Relaxed structures: amorphous B50Zn22Si20Al8 oxide

A learned potential made each cell by melting and quenching, and DFT then relaxed it at 0 K.

A cell of the glass, with its volume free (Al3B21O61Si8Zn9), relaxed in r2SCAN+rVV10:
102
Lattice="10.8481 0 0 0 10.8481 0 0 0 10.8481" pbc="T T T"
O 0.774 2.363 0.128
O 4.398 5.511 0.379
O 8.816 8.68 0.424
O 6.627 4.221 0.476
B 8.475 9.984 0.571
O 4.37 10.366 0.73
O 2.058 10.362 1.245
B 7.486 3.447 1.321
O 7.386 10.399 1.317
Si 5.542 5.11 1.391
Zn 7.611 7.388 1.426
Si 1.145 3.072 1.487
O 2.756 3.34 1.617
O 8.7 3.91 1.636
O 0.416 4.521 1.623
B 3.353 10.121 1.586
O 7.015 2.244 1.703
O 0.591 8.593 1.78
B 0.941 9.872 1.929
O 9.454 6.474 1.958
B 3.883 3.011 2.244
Si 9.825 4.914 2.204
O 6.402 6.076 2.311
O 4.82 4.096 2.498
B 6.845 9.932 2.541
O 0.207 10.822 2.596
O 4.297 1.848 2.761
O 0.713 2.293 2.849
Al 10.44 7.677 2.822
O 6.868 8.605 2.763
O 3.695 9.612 2.818
Al 6.03 1.62 3.06
B 0.827 1.002 3.321
O 6.391 10.846 3.407
O 9.939 4.752 3.828
B 3.298 8.808 3.814
O 9.455 8.603 3.859
O 0.566 6.649 4.044
Zn 6.32 7.256 4.013
O 2.012 8.564 4.199
O 1.5 0.743 4.447
O 4.311 8.054 4.425
O 6.42 2.654 4.516
Zn 5.092 4.151 4.518
B 0.028 5.404 4.564
B 3.989 6.79 4.936
B 1.637 7.388 4.888
B 8.577 8.507 4.853
O 5.096 5.985 4.991
O 2.705 6.464 5.182
O 7.928 7.3 5.184
Zn 2.418 2.027 5.351
O 8.32 9.633 5.633
O 3.647 3.445 5.677
B 6.765 2.079 5.751
O 0.43 4.995 5.763
O 0.913 7.713 6.221
O 5.91 1.157 6.292
O 7.904 2.451 6.396
O 3.767 0.446 6.933
B 0.796 9.002 6.868
B 4.762 1.353 7.005
B 4.155 3.655 6.968
Zn 7.956 6.654 7.003
Al 0.598 6.112 7.057
O 1.668 1.695 7.207
O 10.396 9.397 7.188
O 1.915 9.669 7.202
Si 8.788 9.674 7.171
O 4.301 4.917 7.466
O 10.181 2.26 7.644
O 4.607 2.581 7.666
O 6.665 5.296 7.653
O 8.457 0.265 7.837
Si 8.591 1.884 7.773
B 5.352 5.737 7.768
O 9.819 6.141 7.8
Si 2.374 0.252 7.911
B 0.453 1.546 7.872
O 8.07 8.449 7.946
O 5.11 7.012 8.202
O 1.681 5.941 8.367
O 0.654 0.5 8.733
O 7.985 2.581 9.112
B 9.719 5.875 9.167
O 5.123 9.432 9.229
Zn 7.335 4.387 9.29
O 3.091 0.228 9.364
B 1.275 5.798 9.642
Si 5.092 7.872 9.597
O 8.482 5.89 9.733
Zn 8.031 7.857 9.71
O 5.607 1.093 9.872
O 10.788 5.678 9.973
Si 4.56 10.762 10.003
O 3.652 7.547 10.314
Zn 10.808 0.796 10.535
O 6.332 7.458 10.546
Zn 7.307 1.222 10.58
O 9.031 0.186 10.718
O 2.146 5.746 10.689
B 3.376 6.285 10.741

A cell of the glass, with its volume free (Al4B20O61Si8Zn9), relaxed in r2SCAN+rVV10:
102
Lattice="11.1224 0 0 0 11.1224 0 0 0 11.1224" pbc="T T T"
O 8.755 4.033 0.119
Al 10.483 4.396 0.113
Zn 2.418 10.868 0.092
Zn 7.21 5.092 0.348
O 7.686 10.477 0.338
O 11.011 6.005 0.474
O 9.799 1.089 0.856
O 6.585 1.302 0.934
B 6.559 11.001 0.856
Si 0.17 1.748 1.136
O 0.084 3.317 1.258
O 5.439 10.355 1.272
B 5.763 2.228 1.54
O 6.247 3.503 1.525
Al 9.013 10.728 1.453
O 6.22 8.095 1.666
B 5.257 9.055 1.679
O 2.176 10.188 1.828
O 6.055 5.744 1.896
O 10.178 9.527 1.917
O 4.543 1.939 2.083
O 4.03 8.684 2.146
B 5.742 4.455 2.533
B 5.963 7.001 2.515
B 2.888 9.274 2.541
O 0.692 1.205 2.615
B 3.808 2.969 2.692
O 4.356 4.198 2.856
Zn 0.568 10.241 2.997
O 8.14 10.973 2.966
O 2.542 2.676 3.104
B 1.48 1.95 3.509
Zn 9.271 9.082 3.518
O 7.565 2.26 3.738
O 2.281 8.962 3.742
O 6.556 4.394 3.789
O 5.679 7.178 3.792
B 7.547 3.527 4.204
Si 7.758 0.719 4.287
O 1.315 6.999 4.497
O 10.673 10.14 4.63
B 2.361 7.892 4.664
O 1.094 1.865 4.809
O 8.091 8.586 4.771
O 6.407 0.256 4.992
Zn 5.931 5.889 5.038
O 8.45 4 5.107
O 10.156 5.987 5.199
O 9.059 0.716 5.276
O 1.131 4.422 5.254
Si 0.629 5.932 5.481
O 3.281 7.787 5.604
B 9.98 10.867 5.558
Si 1.271 2.989 5.985
Si 8.96 5.237 6.012
O 7.761 6.377 6.139
Si 8.102 8.008 6.222
Zn 5.444 0.008 6.498
O 5.349 4.839 6.487
O 2.787 2.892 6.55
O 10.116 10.495 6.888
O 0.937 6.287 7.042
O 9.501 8.184 7.058
O 6.906 8.654 7.116
O 4.698 1.773 7.183
O 0.245 2.724 7.181
B 10.427 9.203 7.175
Zn 3.803 8.25 7.29
O 7.266 2.728 7.356
Al 5.624 3.243 7.354
B 3.339 2.051 7.491
O 9.42 4.794 7.46
O 0.554 8.871 7.637
O 4.332 10.063 7.706
B 5.091 5.331 7.783
O 5.06 6.69 8.065
Al 10.225 3.5 8.235
Si 0.949 7.4 8.19
B 6.675 9.314 8.28
O 6.921 10.689 8.294
B 7.822 2.216 8.46
O 2.765 1.601 8.598
O 5.01 4.303 8.658
O 2.525 7.496 8.723
O 9.088 2.318 8.895
B 4.108 10.48 9.042
B 6.297 0.446 9.172
O 6.965 1.621 9.445
O 6.147 8.705 9.368
Zn 1.333 2.37 9.47
O 0.085 7.002 9.48
O 5.055 0.226 9.633
Si 5.596 7.181 9.61
O 0.073 3.804 9.681
O 3.108 9.988 9.765
O 6.704 6.219 10.115
B 2.883 7.387 10.098
O 4.197 7.334 10.437
B 0.598 6.734 10.745
O 1.905 7.176 11.021
O 1.199 1.236 11.099
Zn 8.343 2.165 11.063

A cell of the glass, with its volume free (Al3B21O61Si8Zn9), relaxed in r2SCAN+rVV10:
102
Lattice="10.9145 0 0 0 10.9145 0 0 0 10.9145" pbc="T T T"
B 9.235 5.488 0.046
O 3.486 8.218 0.029
B 4.834 7.83 0.203
B 5.624 2.655 0.417
O 8.117 4.781 0.354
O 5.15 6.564 0.543
O 4.593 1.832 0.737
O 5.561 3.979 0.713
O 1.66 9.389 0.722
O 2.401 4 0.817
O 8.128 9.654 0.943
Si 3.53 0.695 0.972
O 10.257 5.662 0.965
B 2.492 8.232 0.99
Zn 3.972 5.184 1.226
O 2.135 1.26 1.601
O 9.99 0.896 1.765
O 2.324 7.318 1.904
Al 1.747 2.917 2.049
Zn 7.349 4.174 2.016
O 4.023 10.456 1.987
O 0.043 3.032 2.139
B 9.916 6.281 2.126
O 8.731 7.005 2.121
Zn 0.823 10.774 2.051
B 9.926 2.201 2.246
Al 8.825 10.515 2.216
O 8.753 2.637 2.868
O 10.133 9.632 3.032
O 7.597 0.481 3.109
O 6.427 2.721 3.075
O 3.782 5.266 3.181
O 6.514 8.103 3.191
O 10.669 6.178 3.262
B 4.182 10.235 3.334
B 7.648 1.877 3.395
O 7.019 5.521 3.358
Si 7.685 7.009 3.384
O 2.54 3.244 3.552
Zn 1.653 6.951 3.56
O 4.336 8.937 3.728
B 2.839 4.521 3.822
O 1.41 10.607 4.055
O 4.289 0.364 4.246
B 5.565 8.379 4.208
Zn 5.36 5.329 4.363
Si 0.113 9.685 4.396
B 6.262 2.891 4.499
Zn 6.276 0.291 4.651
O 2.037 5.289 4.728
O 8.52 7.294 4.74
O 0.531 8.143 4.743
O 7.275 1.981 4.928
Al 10.166 6.865 4.851
O 5.233 7.178 5.044
O 5.434 3.629 5.184
O 6.216 9.343 5.204
Zn 2.666 0.692 5.354
O 0.521 3.247 5.563
O 10.102 10.35 5.568
Si 0.989 4.746 5.923
O 10.721 5.792 6.054
B 0.265 2.217 6.439
B 4.9 7.259 6.376
B 5.671 9.488 6.457
O 1.247 1.288 6.674
B 10.231 10.127 6.915
O 4.421 6.149 6.95
O 5.823 10.739 6.977
O 9.982 2.239 7.103
O 5.025 8.457 7.065
O 3.698 0.873 7.176
O 1.857 4.677 7.288
O 0.062 9.043 7.289
B 4.974 0.741 7.596
B 9.244 1.33 7.805
O 9.574 10.904 7.824
Zn 2.379 1.714 8.265
B 4.725 5.754 8.271
O 1.474 7.094 8.374
O 8.194 1.793 8.537
O 5.513 1.509 8.582
Si 2.033 5.598 8.616
O 5.973 5.619 8.655
Si 0.654 8.447 8.668
O 3.6 5.546 9.063
O 1.68 9.58 9.22
Si 6.925 1.25 9.379
O 7.101 10.596 9.643
O 9.294 6.136 9.748
B 9.2 7.504 9.725
O 10.337 8.271 9.685
O 2.097 2.606 9.823
O 1.285 4.88 9.844
O 7.965 8.071 9.771
B 1.926 3.793 10.415
Zn 6.466 5.381 10.411
B 2.239 9.903 10.405
O 3.14 0.004 10.455
Si 7.253 9.291 10.588
O 6.761 2.137 10.731
O 5.739 8.813 10.88

A cell of the glass, with its volume free (Al3B19O58Si8Zn9), relaxed in r2SCAN+rVV10:
97
Lattice="10.5966 0 0 0 10.5966 0 0 0 10.5966" pbc="T T T"
O 1.12 5.406 0.3
Si 3.085 8.724 0.311
O 8.02 3.203 0.35
O 7.214 7.922 0.517
B 2.088 6.309 0.649
O 3.439 3.757 0.903
B 2.555 2.689 1.05
B 7.346 6.614 1.045
O 4.512 8.672 1.036
O 10.526 0.139 1.442
B 8.754 3.115 1.374
O 2.067 9.253 1.494
O 10.275 8.169 1.665
O 8.705 6.341 1.755
O 2.571 6.3 1.952
B 9.909 6.932 2.075
O 6.417 6.322 2.172
Si 0.624 9.416 2.165
O 2.018 2.47 2.278
O 9.487 3.031 2.375
Zn 4.896 7.597 2.443
Zn 0.301 1.687 2.679
O 0.113 6.248 2.98
Si 1.696 6.354 3.307
Zn 7.851 6.647 3.613
Zn 5.713 5.044 3.709
O 0.598 9.762 3.707
O 4.755 3.424 3.909
O 7.331 1.564 3.952
Zn 2.722 3.114 3.968
O 2.14 7.646 4.132
B 6.45 0.582 4.172
O 2.167 5.079 4.193
O 4.808 6.745 4.193
O 3.635 9.76 4.304
O 6.722 9.859 4.336
O 5.096 1.069 4.353
B 3.768 0.484 4.514
O 10.452 1.558 4.521
O 8.427 8.156 4.48
B 8.031 9.396 4.674
O 2.819 1.34 4.868
B 5.124 2.556 4.895
Al 8.764 1.549 4.973
O 7.248 5.398 4.99
Si 2.672 8.752 5.18
O 8.886 10.327 5.256
Al 0.173 10.465 5.321
Si 4.623 6.815 5.812
Si 2.253 5.082 5.873
O 2.075 3.547 6.074
O 1.536 9.429 6.085
O 5.373 2.674 6.154
B 7.194 6.089 6.187
O 3.756 8.11 6.219
O 3.756 5.519 6.296
O 1.13 6.181 6.27
O 8.33 2.404 6.391
Zn 1.576 1.879 6.606
O 6.041 6.742 6.586
O 0.18 0.683 6.964
O 8.29 6.187 7.011
B 0.575 6.48 7.484
O 10.183 7.412 7.61
B 8.442 2.093 7.661
B 8.841 7.214 7.774
Zn 5.137 3.11 7.939
Zn 1.378 10.104 8.104
O 2.666 1.379 8.243
O 7.864 1.027 8.297
O 9.203 3.029 8.484
O 1.094 5.845 8.567
O 8.123 7.984 8.629
B 6.684 0.59 8.821
O 1.014 3.012 8.83
O 6.579 4.261 8.827
O 5.608 1.435 8.919
B 10.403 2.475 9.091
O 3.476 3.492 9.11
Zn 4.102 0.395 9.209
B 2.319 2.391 9.19
O 6.47 9.883 9.242
O 3.096 9.533 9.513
Al 8.284 4.314 9.551
O 0.407 9.579 9.613
O 9.688 5.277 9.706
B 0.408 5.501 9.702
B 6.105 5.072 9.853
Si 7.62 8.881 9.885
O 10.146 1.523 9.999
O 4.819 5.142 10.245
B 3.886 4.121 10.264
O 2.533 7.252 10.411
Si 10.097 10.561 10.426
O 7.185 5.632 10.506
O 8.594 10.003 10.516
O 2.304 1.9 10.565

A cell of the glass, with its volume free (Al3B19O57Si8Zn8), relaxed in r2SCAN+rVV10:
95
Lattice="10.74 0 0 0 10.74 0 0 0 10.74" pbc="T T T"
Si 5.919 0.238 0.127
O 10.407 1.978 0.537
Zn 6.258 3.04 0.47
B 0.426 3.096 0.504
O 6.488 9.446 0.489
Si 7.287 5.924 1.008
O 9.841 7.589 1.031
O 5.761 1.316 1.284
O 6.014 4.841 1.31
O 0.472 5.624 1.342
Zn 3.72 2.324 1.456
B 0.186 6.897 1.521
O 10.151 9.962 1.536
O 1.244 3.453 1.562
O 6.875 7.372 1.559
B 6.789 8.701 1.642
B 10.465 8.725 1.569
Zn 0.424 0.758 1.78
O 2.466 0.982 2.011
B 1.288 4.75 2.047
O 8.367 5.279 2.057
O 0.91 7.975 2.148
B 5.07 4.87 2.351
O 4.292 3.778 2.657
O 6.981 9.345 2.812
O 7.736 2.919 3.138
O 1.99 5.156 3.085
O 4.849 5.953 3.118
Si 8.37 4.401 3.395
B 6.534 10.504 3.388
Si 2.341 0.712 3.6
O 5.188 10.638 3.623
O 0.727 0.588 3.836
O 7.454 0.673 3.76
O 9.938 4.205 3.834
Al 3.494 5.159 3.949
Zn 1.858 8.037 3.903
O 2.973 9.954 3.995
B 7.76 1.942 4.107
O 3 1.912 4.444
B 4.343 9.914 4.416
O 7.553 5.061 4.647
O 10.528 6.612 4.63
O 2.955 6.768 4.867
O 0.362 8.81 4.943
Si 10.395 5.064 5.127
B 10.276 7.775 5.34
O 8.197 2.229 5.392
Al 0.258 10.522 5.358
O 3.924 4.191 5.47
O 4.667 9.266 5.505
Si 3.698 2.577 5.74
O 1.089 4.631 5.711
O 5.126 1.835 5.902
O 9.466 0.028 6.045
B 7.91 4.958 5.993
B 3.21 6.708 6.213
O 9.261 4.928 6.294
O 9.399 7.824 6.318
O 1.507 0.244 6.394
Si 8.355 1.016 6.524
O 6.853 0.368 6.582
O 4.465 6.929 6.731
O 7.088 7.977 6.662
Al 5.446 8.42 6.767
B 5.977 1.415 6.874
B 1.466 5.116 6.947
O 6.981 4.868 6.972
Zn 5.056 5.03 6.953
O 2.866 2.35 7.105
O 2.293 6.191 7.104
B 8.346 8.215 7.136
Si 2.156 0.946 7.668
O 6.143 2.064 8.047
O 0.917 4.512 8.011
O 3.386 10.659 8.037
O 8.578 1.605 8.076
O 8.633 8.745 8.34
O 5.277 9.258 8.363
O 4.928 4.63 8.825
B 4.363 10.204 8.834
O 1.169 1.282 8.862
B 7.282 1.822 8.937
Zn 7.051 4.652 8.916
Zn 7.134 9.252 9.22
Zn 10.159 1.795 9.251
B 1.39 4.26 9.257
B 4.001 4.041 9.637
O 2.659 4.438 9.649
O 7.069 0.568 9.727
O 7.531 2.936 9.78
O 0.372 3.772 10.053
O 4.51 10.7 10.109
O 7.604 5.888 10.213
O 4.367 3.094 10.545

A cell of the glass, with its volume free (Al3B21O61Si8Zn9), relaxed in r2SCAN+rVV10:
102
Lattice="11.0879 0 0 0 11.0879 0 0 0 11.0879" pbc="T T T"
O 8.852 6.554 0.232
B 2.878 8.251 0.237
O 5.565 3.641 0.281
B 5.183 9.143 0.361
O 10.063 0.968 0.539
Si 6.555 0.311 0.591
Si 5.404 5.205 0.668
O 1.199 10.588 0.717
Zn 1.105 5.688 0.811
O 4.115 8.442 0.836
O 3.865 5.44 1.077
O 1.987 7.627 1.156
O 5.765 10.098 1.17
O 9.941 9.485 1.342
Si 10.773 10.874 1.336
B 9.341 6.892 1.451
O 1.913 4.292 1.831
O 7.106 1.181 1.87
O 6.357 5.593 1.944
B 3.241 4.554 1.957
O 10.506 6.295 1.955
O 8.65 7.769 2.246
B 9.068 9.078 2.346
O 7.312 3.511 2.45
Al 1.932 10.794 2.434
B 2.406 7.97 2.467
B 6.804 2.27 2.688
O 0.224 0.162 2.839
O 2.981 0.966 2.936
O 3.939 3.838 2.895
B 6.721 4.676 2.891
O 2.406 9.226 2.926
O 2.763 6.903 3.241
Zn 2.238 2.749 3.284
B 10.974 6.474 3.311
O 8.712 9.926 3.334
O 6.097 1.975 3.806
O 0 7.747 3.759
Zn 7.46 0.172 3.966
O 0.29 5.393 3.962
Zn 4.429 0.682 4.136
O 6.401 4.901 4.216
Zn 4.99 3.53 4.491
Zn 10.262 10.655 4.489
O 1.047 3.208 4.624
B 0.154 4.177 4.617
Zn 5.536 6.511 4.594
B 2.717 6.863 4.614
O 5.8 10.57 4.643
O 5.333 8.264 4.843
B 0.72 8.321 4.856
O 8.989 1.01 4.983
B 6.094 9.309 5.137
O 3.653 6.036 5.196
O 10.04 4.056 5.308
O 1.81 7.573 5.343
O 0.366 9.499 5.331
O 3.927 2.187 5.405
O 7.266 9.233 5.914
B 8.48 1.434 6.179
B 9.727 3.65 6.536
B 3.697 2.618 6.663
O 8.708 2.686 6.749
O 7.639 0.633 6.9
O 4.454 3.832 6.96
Zn 3.377 5.865 7.005
Si 7.7 10.119 7.201
O 2.873 2.091 7.553
O 10.162 4.166 7.722
O 9.18 9.657 7.7
B 5.41 4.012 7.94
O 6.046 5.227 7.922
O 1.632 5.308 7.858
O 6.578 9.95 8.363
O 6.853 7.627 8.624
B 9.994 10.245 8.667
O 5.74 3.031 8.822
O 3.563 6.298 8.828
Zn 8.757 3.438 8.856
O 9.643 0.463 9.027
Al 0.424 4.499 8.966
B 2.316 5.837 9
Si 2.286 2.001 9.095
Si 6.672 6.119 9.14
B 6.351 8.828 9.083
O 0.967 2.874 9.261
O 11.025 9.635 9.259
O 2.123 0.451 9.381
O 8.138 5.404 9.388
Al 1.431 10.122 10.01
O 3.471 2.637 10.06
O 1.517 5.613 10.082
O 8.276 2.391 10.25
O 2.494 8.768 10.175
O 5.638 8.886 10.216
Si 5.061 2.588 10.255
O 10.249 4.888 10.252
Si 8.973 0.976 10.405
B 9.151 5.622 10.354
O 5.854 6.101 10.511
O 5.527 1.133 10.754
O 7.856 10.94 10.855
